Relaxed structures: Pnnm PtGe2(101) on Fm-3m Cu(110)

2 cells of PtGe2(101) on 9 of Cu(110), with [010] along [1-11]; the film is strained by +1.4% and −0.5% in the plane and −0.4% along its normal. The learned potential PET-MAD placed the film on the substrate, for up to three pairs of terminations. DFT then relaxed up to 6 Å on each side of the interface, with the rest of the substrate held and the rest of the film rigid, and the same atoms of each slab alone.

The interface (90 Cu, 40 Ge and 20 Pt atoms), relaxed in r2SCAN+rVV10:
150
Lattice="-5.0479 3.5694 0 -7.5718 -10.7081 0 0 0 38.4" pbc="T T F"
Cu -8.83 -8.925 7.266
Cu -11.354 -5.356 7.266
Cu -8.83 -5.356 7.266
Cu -6.306 -5.356 7.266
Cu -8.83 -1.787 7.266
Cu -6.306 -1.787 7.266
Cu -3.782 -1.787 7.266
Cu -6.306 1.783 7.266
Cu -3.782 1.783 7.266
Cu -10.092 -7.141 8.402
Cu -7.568 -7.141 8.402
Cu -10.092 -3.571 8.402
Cu -7.568 -3.571 8.402
Cu -5.044 -3.571 8.402
Cu -7.568 -0.002 8.402
Cu -5.044 -0.002 8.402
Cu -2.52 -0.002 8.402
Cu -5.044 3.568 8.402
Cu -8.829 -8.923 9.699
Cu -11.353 -5.354 9.699
Cu -8.829 -5.354 9.699
Cu -6.305 -5.354 9.699
Cu -8.829 -1.785 9.699
Cu -6.305 -1.785 9.699
Cu -3.781 -1.784 9.699
Cu -6.305 1.785 9.699
Cu -3.781 1.785 9.699
Cu -10.094 -7.139 10.934
Cu -7.57 -7.139 10.934
Cu -10.094 -3.57 10.934
Cu -7.57 -3.57 10.934
Cu -5.046 -3.57 10.934
Cu -7.57 0 10.934
Cu -5.046 0 10.934
Cu -2.523 0 10.934
Cu -5.046 3.569 10.934
Cu -8.834 -8.924 12.172
Cu -6.31 -8.923 12.172
Cu -8.834 -5.354 12.172
Cu -6.31 -5.354 12.172
Cu -3.786 -5.354 12.172
Cu -6.31 -1.785 12.172
Cu -3.786 -1.785 12.172
Cu -1.262 -1.785 12.172
Cu -3.786 1.785 12.172
Cu -10.088 -7.151 13.44
Cu -7.575 -7.142 13.448
Cu -5.052 -7.135 13.428
Cu -7.582 -3.553 13.428
Cu -2.525 -3.551 13.434
Cu -5.061 -3.546 13.431
Cu -5.041 -0.001 13.436
Cu -2.512 -0.006 13.449
Cu -5.034 3.553 13.448
Cu -8.812 -8.955 14.707
Cu -11.357 -5.361 14.682
Cu -8.838 -5.348 14.685
Cu -6.325 -5.329 14.665
Cu -3.808 -5.307 14.657
Cu -3.78 -1.773 14.683
Cu -6.324 -1.74 14.688
Cu -3.763 1.75 14.707
Cu -6.287 1.77 14.706
Cu -10.084 -7.17 15.911
Cu -5.07 -7.098 15.898
Cu -7.607 -3.506 15.897
Cu -5.091 -3.502 15.928
Cu -7.57 -7.136 15.962
Cu -2.538 -3.531 15.951
Cu -2.473 -0.062 15.984
Cu -5.021 -0.002 15.963
Cu -5.005 3.518 15.973
Cu -3.871 -5.261 17.148
Cu -8.771 -8.973 17.224
Cu -11.332 -5.354 17.203
Cu -8.861 -5.33 17.176
Cu -6.387 -5.272 17.173
Cu -3.802 -1.778 17.22
Cu -6.348 -1.696 17.237
Cu -6.237 1.703 17.293
Cu -3.692 1.693 17.263
Cu -9.996 -7.164 18.332
Cu -5.132 -7.056 18.31
Cu -7.745 -3.443 18.302
Cu -12.488 -7.133 18.426
Cu -7.539 -7.096 18.434
Cu -5.169 -3.547 18.428
Cu -2.667 -3.531 18.447
Cu -4.935 -0.061 18.535
Cu -2.366 -0.138 18.504
Ge -3.224 1.739 19.894
Ge -10.196 -5.437 20.008
Ge -6.852 -3.806 20.387
Ge -6.345 -0.192 20.42
Pt -5.639 2.202 20.419
Pt -8.832 -7.549 20.614
Pt -9.285 -3.172 20.62
Pt -4.926 -2.195 20.577
Ge -7.472 -9.629 20.818
Ge -6.697 -6.215 20.81
Ge -3.67 -4.337 20.768
Ge -2.947 -0.735 20.824
Ge -9.985 -7.939 22.733
Ge -5.516 1.02 22.703
Ge -9.3 -4.415 22.755
Ge -6.16 -2.589 22.759
Pt -12.37 -7.307 23.099
Pt -7.904 -6.454 23.131
Pt -8.572 -1.957 23.116
Pt -4.122 -1.058 23.105
Ge -6.564 -8.513 23.519
Ge -5.912 -4.96 23.534
Ge -2.767 -3.131 23.514
Ge -2.125 0.442 23.536
Ge -9.196 -6.835 25.276
Ge -8.514 -3.279 25.29
Ge -5.41 -1.481 25.276
Ge -4.728 2.076 25.29
Pt -11.569 -6.219 25.711
Pt -7.152 -5.328 25.712
Pt -7.783 -0.865 25.711
Pt -3.366 0.026 25.712
Ge -8.896 -9.172 26.144
Ge -5.792 -7.375 26.132
Ge -5.111 -3.817 26.144
Ge -2.006 -2.021 26.132
Ge -11.481 -7.484 27.947
Ge -8.372 -5.664 27.94
Ge -7.695 -2.13 27.947
Ge -4.586 -0.31 27.94
Pt -10.77 -5.107 28.316
Pt -6.367 -4.203 28.317
Pt -6.984 0.247 28.316
Pt -2.581 1.151 28.317
Ge -8.113 -8.047 28.651
Ge -4.984 -6.251 28.651
Ge -4.327 -2.693 28.651
Ge -1.198 -0.897 28.651
Ge -10.567 -6.256 30.709
Ge -7.503 -4.402 30.712
Ge -6.781 -0.902 30.709
Ge -3.717 0.953 30.712
Pt -9.214 -8.349 30.827
Pt -9.93 -3.831 30.822
Pt -5.428 -2.995 30.827
Pt -6.144 1.523 30.822
Ge -7.271 -6.905 31.173
Ge -4.17 -5.088 31.169
Ge -3.485 -1.551 31.173
Ge -0.384 0.266 31.169

The strained slab of Pnnm PtGe2(101) alone (40 Ge and 20 Pt atoms), relaxed in r2SCAN+rVV10:
60
Lattice="-5.0479 3.5694 0 -7.5718 -10.7081 0 0 0 24" pbc="T T F"
Ge -10.043 -5.447 6.532
Ge -6.942 -3.624 6.53
Ge -6.257 -0.093 6.532
Ge -3.156 1.73 6.53
Pt -8.777 -7.53 6.884
Pt -9.328 -3.126 6.886
Pt -4.992 -2.176 6.884
Pt -5.542 2.228 6.886
Ge -7.418 -9.625 7.005
Ge -6.708 -6.112 7.006
Ge -3.632 -4.271 7.005
Ge -2.922 -0.757 7.006
Ge -9.907 -7.88 9.042
Ge -9.281 -4.302 9.048
Ge -6.121 -2.526 9.042
Ge -5.495 1.052 9.048
Pt -12.309 -7.248 9.406
Pt -7.889 -6.358 9.407
Pt -8.523 -1.894 9.406
Pt -4.103 -1.004 9.407
Ge -6.55 -8.435 9.765
Ge -5.879 -4.894 9.772
Ge -2.764 -3.081 9.765
Ge -2.093 0.46 9.772
Ge -9.149 -6.754 11.563
Ge -8.467 -3.198 11.577
Ge -5.363 -1.4 11.563
Ge -4.681 2.157 11.577
Pt -11.521 -6.138 11.997
Pt -7.105 -5.247 11.998
Pt -7.735 -0.784 11.997
Pt -3.319 0.107 11.998
Ge -8.849 -9.091 12.431
Ge -5.745 -7.294 12.419
Ge -5.063 -3.736 12.431
Ge -1.959 -1.94 12.419
Ge -11.434 -7.403 14.233
Ge -8.324 -5.583 14.227
Ge -7.648 -2.049 14.233
Ge -4.538 -0.229 14.227
Pt -10.722 -5.026 14.603
Pt -6.32 -4.122 14.603
Pt -6.936 0.328 14.603
Pt -2.534 1.232 14.603
Ge -8.065 -7.967 14.937
Ge -4.936 -6.17 14.938
Ge -4.28 -2.612 14.937
Ge -1.15 -0.816 14.938
Ge -10.52 -6.175 16.995
Ge -7.455 -4.321 16.998
Ge -6.734 -0.821 16.995
Ge -3.669 1.034 16.998
Pt -9.166 -8.268 17.113
Pt -9.883 -3.75 17.109
Pt -5.38 -2.914 17.113
Pt -6.097 1.604 17.109
Ge -7.908 -10.361 17.455
Ge -7.224 -6.824 17.459
Ge -4.122 -5.007 17.455
Ge -3.438 -1.47 17.459
